Relaxed structures from a DFT study of AlMe2(OiPr) adsorbed on TiN(111), with a full layer of NH in the places of the next N

They can include metastable forms and reference structures, such as a clean host or a free molecule. Learned potentials proposed many of the starting structures, and made any amorphous part.

A slab (AlC5H25N48O13Ti48), relaxed in r2SCAN+rVV10 with the first 48 atoms held:
140
Lattice="10.3475 0 0 -5.1737 8.9612 0 0 0 34" pbc="T T F"
O 1.725 0 5
O 6.898 0 5
O -0.862 1.494 5
O 4.311 1.494 5
O 1.725 2.987 5
O 6.898 2.987 5
O -0.862 4.481 5
O 4.311 4.481 5
O -3.449 5.974 5
O 1.725 5.974 5
O -0.862 7.468 5
O 4.311 7.468 5
Ti 3.449 0 5.95
Ti 8.623 0 5.95
Ti 0.862 1.494 5.95
Ti 6.036 1.494 5.95
Ti -1.725 2.987 5.95
Ti 3.449 2.987 5.95
Ti 0.862 4.481 5.95
Ti 6.036 4.481 5.95
Ti -1.725 5.974 5.95
Ti 3.449 5.974 5.95
Ti -4.311 7.468 5.95
Ti 0.862 7.468 5.95
N 0 0 7.17
N 5.174 0 7.17
N 2.587 1.494 7.17
N 7.761 1.494 7.17
N 0 2.987 7.17
N 5.174 2.987 7.17
N -2.587 4.481 7.17
N 2.587 4.481 7.17
N 0 5.974 7.17
N 5.174 5.974 7.17
N -2.587 7.468 7.17
N 2.587 7.468 7.17
Ti 1.725 0 8.389
Ti 6.898 0 8.389
Ti -0.862 1.494 8.389
Ti 4.311 1.494 8.389
Ti 1.725 2.987 8.389
Ti 6.898 2.987 8.389
Ti -0.862 4.481 8.389
Ti 4.311 4.481 8.389
Ti -3.449 5.974 8.389
Ti 1.725 5.974 8.389
Ti -0.862 7.468 8.389
Ti 4.311 7.468 8.389
N 3.454 0 9.611
N 8.624 0.001 9.611
N 0.864 1.491 9.611
N 6.037 1.497 9.608
N -1.726 2.991 9.61
N 3.447 2.986 9.612
N 0.862 4.477 9.614
N 6.034 4.484 9.612
N -1.723 5.974 9.609
N 3.447 5.971 9.61
N -4.313 7.468 9.611
N 0.864 7.467 9.609
Ti 0.001 0.001 10.834
Ti 5.191 0.004 10.835
Ti 2.582 1.494 10.837
Ti 7.761 1.499 10.832
Ti 0 2.973 10.84
Ti 5.173 2.987 10.829
Ti -2.585 4.488 10.834
Ti 2.59 4.48 10.839
Ti 0.001 5.976 10.829
Ti 5.165 5.981 10.84
Ti -2.587 7.468 10.831
Ti 2.591 7.462 10.831
N 6.901 0.006 12.046
N 4.311 1.496 12.047
N 6.896 2.988 12.049
N -0.863 4.485 12.048
N -3.446 5.976 12.05
N -0.856 7.465 12.044
N 1.716 0.003 12.051
N -0.857 1.496 12.05
N 1.715 2.969 12.064
N 4.308 4.48 12.055
N 1.729 5.975 12.052
N 4.319 7.472 12.055
Ti 8.59 0.028 13.218
Ti 0.857 1.49 13.323
Ti 6.037 1.505 13.299
Ti -1.729 2.995 13.283
Ti 3.445 2.985 13.296
Ti 0.863 4.483 13.282
Ti 6.031 4.49 13.279
Ti -1.721 5.991 13.316
Ti 3.453 5.981 13.298
Ti -4.275 7.458 13.278
Ti 0.873 7.475 13.285
Ti -1.713 8.959 13.259
N 5.177 0.004 14.346
N 7.761 1.5 14.35
N -0.009 2.998 14.329
N -2.588 4.481 14.349
N -2.562 7.456 14.315
N 2.588 1.484 14.354
N 5.17 2.989 14.358
N 2.585 4.483 14.355
N 0.01 5.977 14.355
N 5.175 5.98 14.355
N 2.602 7.48 14.356
N -5.127 8.933 14.558
H 4.447 8.338 14.906
H -0.007 2.952 15.343
H -2.684 7.694 15.323
H 2.663 1.379 15.364
H 7.79 1.456 15.364
H 5.172 2.991 15.373
H 2.572 4.474 15.37
H 7.745 4.459 15.364
H 0.007 5.957 15.37
H 5.218 5.984 15.37
H 2.521 7.472 15.369
H -0.058 8.952 15.359
Al 0.416 0.233 16.487
O -3.152 8.492 16.741
H 1.24 2.722 16.928
H 4.036 7.085 17.003
H -2.489 5.939 17.075
H -0.653 7.664 17.089
H 3.157 8.593 17.246
C 0.448 2.052 17.283
H -0.497 2.608 17.256
C 4.143 8.121 17.348
H 4.266 0.264 17.896
H 6.329 6.26 17.917
C -2.94 6.422 17.948
C -2.623 7.913 17.913
C -1.121 8.156 17.949
H 0.653 1.889 18.349
H 4.328 8.062 18.427
H -2.543 5.948 18.849
H -3.074 8.388 18.8
H -0.67 7.755 18.859

A slab (AlC5H25N48O13Ti48), relaxed in r2SCAN+rVV10 with the first 48 atoms held:
140
Lattice="10.3475 0 0 -5.1737 8.9612 0 0 0 34" pbc="T T F"
O 1.725 0 5
O 6.898 0 5
O -0.862 1.494 5
O 4.311 1.494 5
O 1.725 2.987 5
O 6.898 2.987 5
O -0.862 4.481 5
O 4.311 4.481 5
O -3.449 5.974 5
O 1.725 5.974 5
O -0.862 7.468 5
O 4.311 7.468 5
Ti 3.449 0 5.95
Ti 8.623 0 5.95
Ti 0.862 1.494 5.95
Ti 6.036 1.494 5.95
Ti -1.725 2.987 5.95
Ti 3.449 2.987 5.95
Ti 0.862 4.481 5.95
Ti 6.036 4.481 5.95
Ti -1.725 5.974 5.95
Ti 3.449 5.974 5.95
Ti -4.311 7.468 5.95
Ti 0.862 7.468 5.95
N 0 0 7.17
N 5.174 0 7.17
N 2.587 1.494 7.17
N 7.761 1.494 7.17
N 0 2.987 7.17
N 5.174 2.987 7.17
N -2.587 4.481 7.17
N 2.587 4.481 7.17
N 0 5.974 7.17
N 5.174 5.974 7.17
N -2.587 7.468 7.17
N 2.587 7.468 7.17
Ti 1.725 0 8.389
Ti 6.898 0 8.389
Ti -0.862 1.494 8.389
Ti 4.311 1.494 8.389
Ti 1.725 2.987 8.389
Ti 6.898 2.987 8.389
Ti -0.862 4.481 8.389
Ti 4.311 4.481 8.389
Ti -3.449 5.974 8.389
Ti 1.725 5.974 8.389
Ti -0.862 7.468 8.389
Ti 4.311 7.468 8.389
N 8.621 0.003 9.611
N 0.859 1.495 9.608
N 6.036 1.493 9.609
N -1.726 2.991 9.612
N 3.446 2.983 9.611
N 0.865 4.482 9.613
N 6.036 4.482 9.61
N -1.72 5.974 9.611
N 3.452 5.973 9.611
N 0.866 7.466 9.614
N 6.035 7.468 9.611
N -1.724 8.96 9.609
Ti 5.174 0.002 10.828
Ti 10.343 0.004 10.834
Ti 2.576 1.483 10.833
Ti 7.754 1.499 10.835
Ti 0.002 2.989 10.832
Ti 5.176 2.989 10.83
Ti -2.588 4.491 10.839
Ti 2.593 4.486 10.838
Ti 0.001 5.972 10.838
Ti 5.175 5.975 10.832
Ti -2.583 7.462 10.83
Ti 2.601 7.462 10.842
N 1.72 0.001 12.046
N 6.895 0.002 12.048
N 4.311 1.488 12.043
N 1.722 2.989 12.048
N -0.862 1.497 12.051
N 6.895 2.987 12.051
N -0.86 4.483 12.055
N 4.316 4.491 12.05
N 1.746 5.973 12.065
N 6.893 5.972 12.055
N -0.864 7.465 12.051
N 4.309 7.466 12.052
Ti -4.316 7.515 13.223
Ti 8.626 0.016 13.285
Ti 0.86 1.505 13.3
Ti 6.026 1.501 13.312
Ti -1.723 2.999 13.28
Ti 3.451 2.981 13.255
Ti 6.029 4.443 13.275
Ti 0.877 4.489 13.303
Ti -1.727 5.977 13.297
Ti 3.464 5.981 13.323
Ti 0.867 7.473 13.282
Ti -1.73 8.957 13.284
N 2.586 1.493 14.346
N 5.171 2.961 14.323
N 2.592 4.478 14.348
N 2.583 7.482 14.327
N -0.003 0.006 14.351
N 7.76 1.496 14.352
N 0.002 2.993 14.359
N 7.755 4.484 14.354
N -0.002 5.979 14.354
N -2.604 7.461 14.357
N -0.007 8.954 14.353
N 5.174 5.924 14.56
H 6.096 6.257 14.896
H 5.005 3.154 15.326
H 2.613 7.461 15.341
H 2.619 1.514 15.36
H 7.743 1.494 15.367
H -0.012 2.989 15.374
H 2.71 4.344 15.352
H 7.718 4.443 15.367
H -0.002 5.976 15.369
H -2.564 7.51 15.371
H 0.001 8.949 15.368
H 5.176 8.913 15.366
Al 4.764 5.767 16.492
O 4.395 4.052 16.723
H 4.31 1.427 17.037
H -2.947 5.839 16.975
H 2.279 6.572 17.045
H 2.134 2.738 17.233
H 3.399 7.936 17.184
C 6.483 6.307 17.349
C 3.307 6.849 17.308
H -3.707 7.394 17.303
H 5.793 2.074 17.754
C 4.712 1.993 17.884
C 4.075 3.375 17.918
C 2.563 3.284 18.08
H 2.119 4.281 18.103
H 6.438 6.068 18.419
H 3.39 6.676 18.39
H 4.51 1.433 18.799
H 4.485 3.924 18.783
H 2.288 2.76 18.998

A slab (AlC5H25N48O13Ti48), relaxed in r2SCAN+rVV10 with the first 48 atoms held:
140
Lattice="10.3475 0 0 -5.1737 8.9612 0 0 0 34" pbc="T T F"
O 1.725 0 5
O 6.898 0 5
O -0.862 1.494 5
O 4.311 1.494 5
O 1.725 2.987 5
O 6.898 2.987 5
O -0.862 4.481 5
O 4.311 4.481 5
O -3.449 5.974 5
O 1.725 5.974 5
O -0.862 7.468 5
O 4.311 7.468 5
Ti 3.449 0 5.95
Ti 8.623 0 5.95
Ti 0.862 1.494 5.95
Ti 6.036 1.494 5.95
Ti -1.725 2.987 5.95
Ti 3.449 2.987 5.95
Ti 0.862 4.481 5.95
Ti 6.036 4.481 5.95
Ti -1.725 5.974 5.95
Ti 3.449 5.974 5.95
Ti -4.311 7.468 5.95
Ti 0.862 7.468 5.95
N 0 0 7.17
N 5.174 0 7.17
N 2.587 1.494 7.17
N 7.761 1.494 7.17
N 0 2.987 7.17
N 5.174 2.987 7.17
N -2.587 4.481 7.17
N 2.587 4.481 7.17
N 0 5.974 7.17
N 5.174 5.974 7.17
N -2.587 7.468 7.17
N 2.587 7.468 7.17
Ti 1.725 0 8.389
Ti 6.898 0 8.389
Ti -0.862 1.494 8.389
Ti 4.311 1.494 8.389
Ti 1.725 2.987 8.389
Ti 6.898 2.987 8.389
Ti -0.862 4.481 8.389
Ti 4.311 4.481 8.389
Ti -3.449 5.974 8.389
Ti 1.725 5.974 8.389
Ti -0.862 7.468 8.389
Ti 4.311 7.468 8.389
N 3.453 0 9.609
N 8.622 0 9.611
N 0.863 1.491 9.61
N 6.039 1.494 9.612
N -1.727 2.99 9.61
N 3.451 2.986 9.61
N 0.862 4.48 9.61
N 6.036 4.485 9.612
N -1.726 5.977 9.612
N 3.446 5.97 9.613
N 0.863 7.467 9.611
N 6.033 7.469 9.611
Ti 5.181 0.001 10.834
Ti 10.344 0 10.833
Ti 2.59 1.492 10.831
Ti 7.767 1.498 10.842
Ti -0.005 2.984 10.827
Ti 5.176 2.993 10.828
Ti -2.587 4.48 10.831
Ti 2.583 4.469 10.841
Ti -0.001 5.972 10.827
Ti 5.17 5.981 10.837
Ti -2.593 7.477 10.839
Ti 2.591 7.469 10.838
N 1.728 2.984 12.046
N 1.724 5.97 12.048
N -0.863 7.466 12.048
N -3.448 8.96 12.046
N 6.9 0 12.05
N 4.313 1.494 12.05
N 9.485 1.489 12.055
N 6.9 2.99 12.053
N -0.865 4.48 12.05
N 4.312 4.48 12.054
N -3.456 5.989 12.053
N 4.318 7.474 12.061
Ti 0.905 1.521 13.213
Ti 6.048 1.495 13.284
Ti -1.718 2.991 13.293
Ti 3.463 2.985 13.299
Ti 0.866 4.478 13.284
Ti 6.038 4.488 13.283
Ti -1.73 5.989 13.3
Ti 3.455 5.972 13.291
Ti -4.311 7.488 13.301
Ti 0.863 7.463 13.286
Ti 3.427 8.948 13.282
Ti -1.722 8.958 13.3
N 5.181 0 14.348
N -2.571 7.467 14.319
N 2.565 7.455 14.328
N 2.59 1.49 14.35
N 7.766 1.494 14.361
N 0.004 2.97 14.354
N 5.181 2.989 14.355
N -2.587 4.485 14.354
N 2.587 4.476 14.355
N 0.002 5.965 14.351
N 5.176 5.98 14.352
N 5.116 8.929 14.56
H -0.105 0.942 14.914
H -2.814 7.46 15.333
H 2.629 7.461 15.341
H 2.533 1.445 15.363
H 7.758 1.482 15.376
H 0.034 3.033 15.367
H 5.187 2.979 15.37
H 2.579 4.481 15.37
H 7.736 4.493 15.369
H -0.004 5.967 15.366
H 5.268 5.952 15.365
H -0.014 8.955 15.363
Al 5.153 8.477 16.485
O -3.735 7.51 16.744
H 3.471 6.453 16.92
H 0.988 1.915 17.026
H -1.128 7.871 17.099
H -0.766 1.933 17.213
C 0.129 1.31 17.347
H -2.043 5.529 17.291
C 3.633 7.474 17.284
H 2.663 7.987 17.277
H 3.157 0.269 17.815
C -3.026 7.324 17.949
C -1.763 8.175 17.938
H 6.736 5.249 18.075
C -2.698 5.846 18.109
H 3.896 7.372 18.346
H 0.24 1.186 18.431
H -3.65 7.636 18.803
H -1.191 8.06 18.861
H -2.185 5.646 19.052

A slab (AlC5H25N48O13Ti48), relaxed in r2SCAN+rVV10 with the first 48 atoms held:
140
Lattice="10.3475 0 0 -5.1737 8.9612 0 0 0 34" pbc="T T F"
O 1.725 0 5
O 6.898 0 5
O -0.862 1.494 5
O 4.311 1.494 5
O 1.725 2.987 5
O 6.898 2.987 5
O -0.862 4.481 5
O 4.311 4.481 5
O -3.449 5.974 5
O 1.725 5.974 5
O -0.862 7.468 5
O 4.311 7.468 5
Ti 3.449 0 5.95
Ti 8.623 0 5.95
Ti 0.862 1.494 5.95
Ti 6.036 1.494 5.95
Ti -1.725 2.987 5.95
Ti 3.449 2.987 5.95
Ti 0.862 4.481 5.95
Ti 6.036 4.481 5.95
Ti -1.725 5.974 5.95
Ti 3.449 5.974 5.95
Ti -4.311 7.468 5.95
Ti 0.862 7.468 5.95
N 0 0 7.17
N 5.174 0 7.17
N 2.587 1.494 7.17
N 7.761 1.494 7.17
N 0 2.987 7.17
N 5.174 2.987 7.17
N -2.587 4.481 7.17
N 2.587 4.481 7.17
N 0 5.974 7.17
N 5.174 5.974 7.17
N -2.587 7.468 7.17
N 2.587 7.468 7.17
Ti 1.725 0 8.389
Ti 6.898 0 8.389
Ti -0.862 1.494 8.389
Ti 4.311 1.494 8.389
Ti 1.725 2.987 8.389
Ti 6.898 2.987 8.389
Ti -0.862 4.481 8.389
Ti 4.311 4.481 8.389
Ti -3.449 5.974 8.389
Ti 1.725 5.974 8.389
Ti -0.862 7.468 8.389
Ti 4.311 7.468 8.389
N 3.446 0 9.611
N 8.623 0.001 9.611
N 0.859 1.498 9.613
N 6.034 1.492 9.613
N -1.725 2.989 9.609
N 3.449 2.984 9.612
N 0.864 4.482 9.609
N 6.034 4.479 9.61
N -1.724 5.977 9.61
N 3.453 5.974 9.612
N -4.312 7.468 9.611
N 0.866 7.468 9.609
Ti 0.004 0 10.838
Ti 2.583 1.49 10.836
Ti 7.76 1.498 10.828
Ti -0.005 3.001 10.843
Ti 5.174 2.99 10.831
Ti 2.59 4.476 10.829
Ti 7.756 4.485 10.829
Ti 0.003 5.979 10.832
Ti 5.181 5.972 10.842
Ti -2.591 7.47 10.833
Ti 2.592 7.468 10.833
Ti -0.005 8.954 10.838
N 6.897 0.002 12.048
N -0.862 1.498 12.048
N -0.859 4.486 12.047
N -0.861 7.47 12.045
N 4.304 1.479 12.052
N 1.726 2.988 12.053
N 6.896 2.989 12.051
N 4.313 4.479 12.053
N -3.45 5.981 12.055
N 1.725 5.975 12.05
N 4.312 7.468 12.05
N -3.443 8.957 12.06
Ti -1.684 5.954 13.214
Ti 8.625 0.013 13.285
Ti 0.868 1.503 13.291
Ti 6.033 1.488 13.298
Ti -1.721 2.998 13.285
Ti 3.45 2.988 13.283
Ti 0.875 4.492 13.299
Ti 6.041 4.482 13.293
Ti 3.461 5.981 13.284
Ti 0.866 7.481 13.302
Ti 6.016 7.486 13.285
Ti -1.722 8.95 13.299
N 5.189 0.001 14.32
N 10.326 0.013 14.328
N 0.003 5.98 14.35
N 2.594 7.469 14.348
N 2.588 1.489 14.352
N 7.763 1.504 14.35
N 0 2.993 14.354
N 5.172 2.984 14.354
N -2.584 4.499 14.354
N 2.593 4.481 14.355
N 5.178 5.975 14.36
N -2.645 7.499 14.561
H -2.687 6.526 14.919
H 4.94 0.013 15.332
H -5.131 8.95 15.34
H 2.689 1.5 15.365
H 7.76 1.481 15.366
H -0.004 2.971 15.37
H 5.148 2.957 15.369
H 7.792 4.424 15.367
H 2.596 4.476 15.37
H -0.054 6.011 15.363
H 5.17 5.97 15.376
H 2.577 7.461 15.363
Al -2.606 7.954 16.487
O -1.171 8.96 16.742
H 0.853 0.984 16.936
H -1.566 5.561 17.017
H 1.404 8.431 17.115
H 5.833 1.871 17.213
H 7.034 5.537 17.24
H 5.238 8.395 17.268
C -4.147 8.922 17.287
C -2.419 6.164 17.352
C 4.724 0.178 17.94
H 0.427 7.163 17.882
C 5.158 1.633 18.043
H 4.289 2.293 17.984
C 0.752 8.202 17.965
H 1.28 0.052 18.352
H -2.289 6.295 18.434
H -1.093 8.906 18.804
H 1.332 8.314 18.884
H 5.685 1.833 18.978

A slab (AlC5H25N48O13Ti48), relaxed in r2SCAN+rVV10 with the first 48 atoms held:
140
Lattice="10.3475 0 0 -5.1737 8.9612 0 0 0 34" pbc="T T F"
O 1.725 0 5
O 6.898 0 5
O -0.862 1.494 5
O 4.311 1.494 5
O 1.725 2.987 5
O 6.898 2.987 5
O -0.862 4.481 5
O 4.311 4.481 5
O -3.449 5.974 5
O 1.725 5.974 5
O -0.862 7.468 5
O 4.311 7.468 5
Ti 3.449 0 5.95
Ti 8.623 0 5.95
Ti 0.862 1.494 5.95
Ti 6.036 1.494 5.95
Ti -1.725 2.987 5.95
Ti 3.449 2.987 5.95
Ti 0.862 4.481 5.95
Ti 6.036 4.481 5.95
Ti -1.725 5.974 5.95
Ti 3.449 5.974 5.95
Ti -4.311 7.468 5.95
Ti 0.862 7.468 5.95
N 0 0 7.17
N 5.174 0 7.17
N 2.587 1.494 7.17
N 7.761 1.494 7.17
N 0 2.987 7.17
N 5.174 2.987 7.17
N -2.587 4.481 7.17
N 2.587 4.481 7.17
N 0 5.974 7.17
N 5.174 5.974 7.17
N -2.587 7.468 7.17
N 2.587 7.468 7.17
Ti 1.725 0 8.389
Ti 6.898 0 8.389
Ti -0.862 1.494 8.389
Ti 4.311 1.494 8.389
Ti 1.725 2.987 8.389
Ti 6.898 2.987 8.389
Ti -0.862 4.481 8.389
Ti 4.311 4.481 8.389
Ti -3.449 5.974 8.389
Ti 1.725 5.974 8.389
Ti -0.862 7.468 8.389
Ti 4.311 7.468 8.389
N 8.621 0.002 9.611
N 0.859 1.495 9.608
N 6.035 1.493 9.609
N -1.726 2.991 9.612
N 3.446 2.984 9.611
N 0.865 4.482 9.613
N 6.037 4.482 9.61
N -1.72 5.974 9.61
N 3.452 5.973 9.611
N 0.866 7.467 9.614
N 6.035 7.468 9.611
N -1.724 8.96 9.61
Ti 5.175 0.001 10.829
Ti 10.343 0.004 10.833
Ti 2.575 1.483 10.833
Ti 7.755 1.498 10.834
Ti 0.002 2.989 10.83
Ti 5.175 2.989 10.831
Ti -2.587 4.492 10.839
Ti 2.592 4.487 10.838
Ti 0.001 5.972 10.838
Ti 5.174 5.975 10.833
Ti -2.582 7.462 10.83
Ti 2.601 7.461 10.843
N 1.72 0.001 12.046
N 6.895 0.003 12.049
N -0.862 1.497 12.05
N 4.311 1.487 12.043
N 1.723 2.989 12.048
N 6.896 2.986 12.05
N -0.86 4.484 12.055
N 4.314 4.491 12.052
N 1.746 5.974 12.065
N 6.893 5.971 12.055
N -0.864 7.465 12.052
N 4.308 7.466 12.052
Ti -4.315 7.516 13.219
Ti 3.443 -0.001 13.285
Ti 8.626 0.013 13.285
Ti 0.859 1.505 13.299
Ti 6.028 1.502 13.316
Ti -1.723 3 13.279
Ti 3.452 2.981 13.259
Ti 6.032 4.445 13.274
Ti 0.874 4.489 13.298
Ti -1.728 5.979 13.299
Ti 3.464 5.98 13.325
Ti 0.867 7.472 13.283
N 2.583 1.494 14.346
N 5.173 2.959 14.316
N 2.583 7.482 14.329
N -0.004 0.005 14.35
N 7.762 1.496 14.351
N 0.002 2.993 14.358
N 2.595 4.475 14.355
N 7.756 4.484 14.355
N -0.001 5.979 14.355
N -2.605 7.462 14.356
N -0.007 8.955 14.355
N 5.175 5.919 14.558
H 6.082 6.285 14.9
H 5.012 3.176 15.322
H 2.609 7.452 15.343
H 2.61 1.536 15.361
H 7.769 1.497 15.366
H -0.015 2.985 15.373
H 2.648 4.348 15.364
H 7.716 4.441 15.369
H -0.003 5.978 15.37
H -2.567 7.521 15.37
H -0.008 8.945 15.37
H 5.182 8.914 15.365
Al 4.771 5.728 16.487
O 4.541 3.989 16.74
H -2.961 5.975 16.988
H 2.22 6.304 16.956
H 6.323 2.04 17.059
H 3.884 1.447 17.184
H 3.211 7.746 17.239
C 6.442 6.403 17.348
C 3.205 6.65 17.29
H -3.809 7.494 17.267
H 6.923 3.516 17.843
C 6.197 2.704 17.921
C 4.777 3.258 17.923
C 3.751 2.138 18.024
H 2.739 2.545 17.983
H 6.406 6.193 18.424
H 3.254 6.413 18.361
H 6.408 2.134 18.829
H 4.659 3.918 18.799
H 3.863 1.571 18.951

The free adsorbate (AlC5H13O), relaxed in r2SCAN+rVV10:
20
AlC5H13O
Al -0.293 1.396 -0.235
C -1.614 2.466 -1.171
H -1.168 3.028 -1.997
H -2.066 3.211 -0.509
H -2.421 1.856 -1.579
C 1.361 2.097 0.521
H 1.818 1.422 1.247
H 1.215 3.064 1.009
H 2.103 2.263 -0.267
C 1.109 -1.866 -0.519
C 0.102 -1.327 0.485
C -0.875 -2.398 0.936
O -0.629 -0.263 -0.096
H 1.678 -2.698 -0.099
H 1.814 -1.085 -0.813
H 0.588 -2.215 -1.413
H 0.652 -0.96 1.366
H -1.594 -1.984 1.644
H -1.426 -2.782 0.075
H -0.352 -3.228 1.415

A slab (AlC5H25N48O13Ti48), relaxed in rev-vdW-DF2 with the first 48 atoms held:
140
Lattice="10.362 0 0 -5.181 8.9737 0 0 0 34.0476" pbc="T T F"
O 1.727 0 5.007
O 6.908 0 5.007
O -0.863 1.496 5.007
O 4.317 1.496 5.007
O 1.727 2.991 5.007
O 6.908 2.991 5.007
O -0.863 4.487 5.007
O 4.317 4.487 5.007
O -3.454 5.982 5.007
O 1.727 5.982 5.007
O -0.863 7.479 5.007
O 4.317 7.479 5.007
Ti 3.454 0 5.958
Ti 8.635 0 5.958
Ti 0.863 1.496 5.958
Ti 6.045 1.496 5.958
Ti -1.727 2.991 5.958
Ti 3.454 2.991 5.958
Ti 0.863 4.487 5.958
Ti 6.045 4.487 5.958
Ti -1.727 5.982 5.958
Ti 3.454 5.982 5.958
Ti -4.317 7.479 5.958
Ti 0.863 7.479 5.958
N 0 0 7.18
N 5.181 0 7.18
N 2.591 1.496 7.18
N 7.772 1.496 7.18
N 0 2.991 7.18
N 5.181 2.991 7.18
N -2.591 4.487 7.18
N 2.591 4.487 7.18
N 0 5.982 7.18
N 5.181 5.982 7.18
N -2.591 7.479 7.18
N 2.591 7.479 7.18
Ti 1.727 0 8.401
Ti 6.908 0 8.401
Ti -0.863 1.496 8.401
Ti 4.317 1.496 8.401
Ti 1.727 2.991 8.401
Ti 6.908 2.991 8.401
Ti -0.863 4.487 8.401
Ti 4.317 4.487 8.401
Ti -3.454 5.982 8.401
Ti 1.727 5.982 8.401
Ti -0.863 7.479 8.401
Ti 4.317 7.479 8.401
N 3.455 -0.001 9.623
N 8.633 0.002 9.624
N 0.86 1.497 9.621
N 6.044 1.495 9.622
N -1.729 2.995 9.625
N 3.451 2.988 9.624
N 0.867 4.489 9.626
N 6.045 4.488 9.624
N -1.722 5.983 9.623
N 3.457 5.981 9.624
N -4.319 7.478 9.624
N 0.868 7.477 9.627
Ti 5.182 0.001 10.844
Ti 10.357 0.005 10.848
Ti 2.58 1.486 10.848
Ti 7.767 1.501 10.849
Ti 0.002 2.994 10.845
Ti 5.182 2.993 10.846
Ti -2.586 7.473 10.845
Ti -2.589 4.498 10.855
Ti 2.596 4.493 10.854
Ti 0.002 5.982 10.853
Ti 5.182 5.985 10.851
Ti 2.604 7.472 10.858
N 1.722 0.001 12.061
N 6.905 0.003 12.065
N -0.863 1.5 12.065
N 4.317 1.489 12.058
N 1.726 2.993 12.063
N 6.906 2.991 12.065
N -0.86 4.49 12.07
N 4.321 4.498 12.068
N 1.749 5.983 12.082
N 6.902 5.98 12.072
N -0.865 7.476 12.067
N 4.315 7.476 12.069
Ti -4.32 7.527 13.237
Ti 3.449 0 13.297
Ti 8.638 0.012 13.299
Ti 0.861 1.508 13.312
Ti 6.036 1.504 13.328
Ti -1.725 3.002 13.294
Ti 3.458 2.984 13.272
Ti 6.041 4.449 13.291
Ti 0.873 4.494 13.311
Ti -1.731 5.987 13.311
Ti 3.472 5.986 13.347
Ti 0.867 7.481 13.298
N 5.18 2.962 14.34
N -0.003 0.006 14.376
N 2.588 1.496 14.372
N 7.773 1.497 14.377
N 0.002 2.997 14.385
N 2.598 4.48 14.38
N 7.767 4.49 14.381
N -0.001 5.987 14.381
N -2.609 7.472 14.382
N 2.587 7.493 14.357
N -0.007 8.967 14.38
N 5.179 5.924 14.588
H 6.093 6.306 14.925
H 2.618 1.534 15.395
H 7.778 1.501 15.401
H -0.015 2.991 15.409
H 5.028 3.178 15.36
H 2.64 4.354 15.399
H 7.737 4.451 15.404
H -0.003 5.986 15.406
H -2.561 7.54 15.404
H 2.607 7.466 15.38
H 5.193 8.938 15.4
H -0.01 8.957 15.405
Al 4.773 5.729 16.536
O 4.592 3.968 16.786
H 2.189 6.246 16.973
H 6.387 2 17.121
H -2.973 6.004 17.053
H 3.918 1.416 17.24
C 3.168 6.605 17.336
H -3.832 7.543 17.286
H 3.159 7.71 17.303
C 6.436 6.446 17.398
H 6.988 3.498 17.892
C 6.256 2.681 17.979
C 4.83 3.235 17.976
C 3.799 2.114 18.086
H 2.78 2.527 18.057
H 3.203 6.347 18.411
H 6.391 6.263 18.487
H 6.469 2.12 18.902
H 4.712 3.902 18.857
H 3.919 1.543 19.019
